Relaxed structures: Fm-3m LuS(100) on F-43m ZnS(100)

2 cells of LuS(100) on 2 of ZnS(100), with [010] along [001]; the film is strained by +0.6% and +0.6% in the plane and +0.1% along its normal. The learned potential PET-MAD placed the film on the substrate, for up to three pairs of terminations. DFT then relaxed up to 6 Å on each side of the interface, with the rest of the substrate held and the rest of the film rigid, and the same atoms of each slab alone.

The interface (10 Lu, 24 S and 14 Zn atoms), relaxed in r2SCAN+rVV10:
48
Lattice="3.7975 3.7975 0 -3.7975 3.7975 0 0 0 43.2" pbc="T T F"
Zn 1.893 1.901 6.619
S -0.215 1.901 6.819
S 0.205 5.699 6.815
Zn -0.002 0.001 8.206
Zn -0.002 3.801 8.206
S -1.901 3.815 9.558
S 1.896 3.783 9.556
Zn -1.898 1.899 10.896
Zn 1.899 1.901 10.917
S 0 1.899 12.239
S 0 5.696 12.239
Zn 0 0 13.582
Zn 0 3.797 13.582
S -1.899 3.798 14.925
S 1.899 3.797 14.925
Zn -1.899 1.899 16.267
Zn 1.899 1.899 16.267
S 0 1.899 17.61
S 0 5.696 17.61
Zn 0.003 3.797 18.943
Zn -3.795 3.797 18.96
S -1.883 3.797 20.294
S 1.887 3.797 20.295
Zn -1.894 1.899 21.644
Zn -1.894 5.696 21.644
S 0.005 1.706 22.995
S 0.005 5.891 22.994
Zn 0.01 3.799 23.677
S -1.845 3.801 25.627
S 1.849 3.801 25.626
Lu 0.002 1.808 25.811
Lu 0.002 5.793 25.81
Lu -1.888 3.806 28.334
Lu 1.889 3.806 28.334
S 0.001 1.903 28.423
S 0 5.709 28.423
Lu 0 1.914 31.042
S -1.899 3.813 31.042
S 1.898 3.813 31.042
Lu 0 5.711 31.042
S 0 1.915 33.676
Lu -1.898 3.813 33.736
Lu 1.899 3.813 33.736
S 0 5.713 33.676
Lu 0.002 1.911 36.237
Lu 0.002 5.708 36.237
S -1.896 3.811 36.549
S 1.901 3.811 36.549

The strained slab of Fm-3m LuS(100) alone (10 Lu and 10 S atoms), relaxed in r2SCAN+rVV10:
20
Lattice="3.7975 3.7975 0 -3.7975 3.7975 0 0 0 25.6" pbc="T T F"
S -1.9 3.8 7.286
S 1.897 3.8 7.286
Lu -0.002 1.901 7.671
Lu -0.002 5.699 7.671
Lu -1.902 3.802 10.063
Lu 1.897 3.802 10.063
S -0.002 1.904 10.209
S -0.003 5.7 10.209
Lu -0.002 1.905 12.802
S -1.901 3.804 12.802
S 1.896 3.804 12.802
Lu -0.002 5.702 12.802
S -0.002 1.906 15.435
S -0.002 5.704 15.435
Lu -1.9 3.804 15.495
Lu 1.897 3.804 15.495
Lu 0 1.902 17.996
Lu 0 5.699 17.996
S -1.898 3.802 18.308
S 1.899 3.802 18.308

The interface (10 Lu, 24 S and 14 Zn atoms), relaxed in r2SCAN+rVV10:
48
Lattice="3.7975 3.7975 0 -3.7975 3.7975 0 0 0 46.08" pbc="T T F"
S -0.004 1.899 7.082
Zn -0.004 0.452 8.691
Zn -0.002 3.349 8.69
S -1.901 3.801 9.953
S 1.893 3.801 9.955
Zn -1.876 5.699 11.307
Zn 1.87 5.699 11.309
S -0.003 1.899 12.635
S -0.003 5.697 12.664
Zn 0 0 13.99
Zn 0 3.797 13.99
S -1.899 3.798 15.333
S 1.899 3.797 15.333
Zn -1.899 1.899 16.675
Zn 1.899 1.899 16.675
S 0 1.899 18.018
S 0 5.696 18.018
Zn 0 0 19.36
Zn 0 3.797 19.36
S -1.901 3.782 20.668
S 1.9 3.809 20.73
Zn -1.908 5.642 22.009
Zn -1.907 1.953 22.071
S 0.022 1.913 23.388
S -0.038 5.666 23.378
Zn 0.686 3.782 24.644
Zn 3.404 3.78 24.691
S -2.007 3.61 25.798
Lu 1.785 5.135 27.164
Lu -2.021 4.753 28.106
S 0.012 2.94 28.189
S -0.251 6.729 28.203
Lu -0.101 2.879 30.847
S -2.022 4.76 30.821
S 1.777 4.793 30.802
Lu -0.144 6.675 30.852
S -0.124 2.897 33.517
Lu -2.023 4.796 33.517
Lu 1.774 4.796 33.517
S -0.124 6.695 33.517
Lu -0.124 2.897 36.211
S -2.023 4.797 36.151
S 1.774 4.797 36.151
Lu -0.124 6.695 36.211
Lu -2.021 4.793 38.712
Lu 1.777 4.793 38.712
S -0.122 2.896 39.024
S -0.122 6.693 39.024
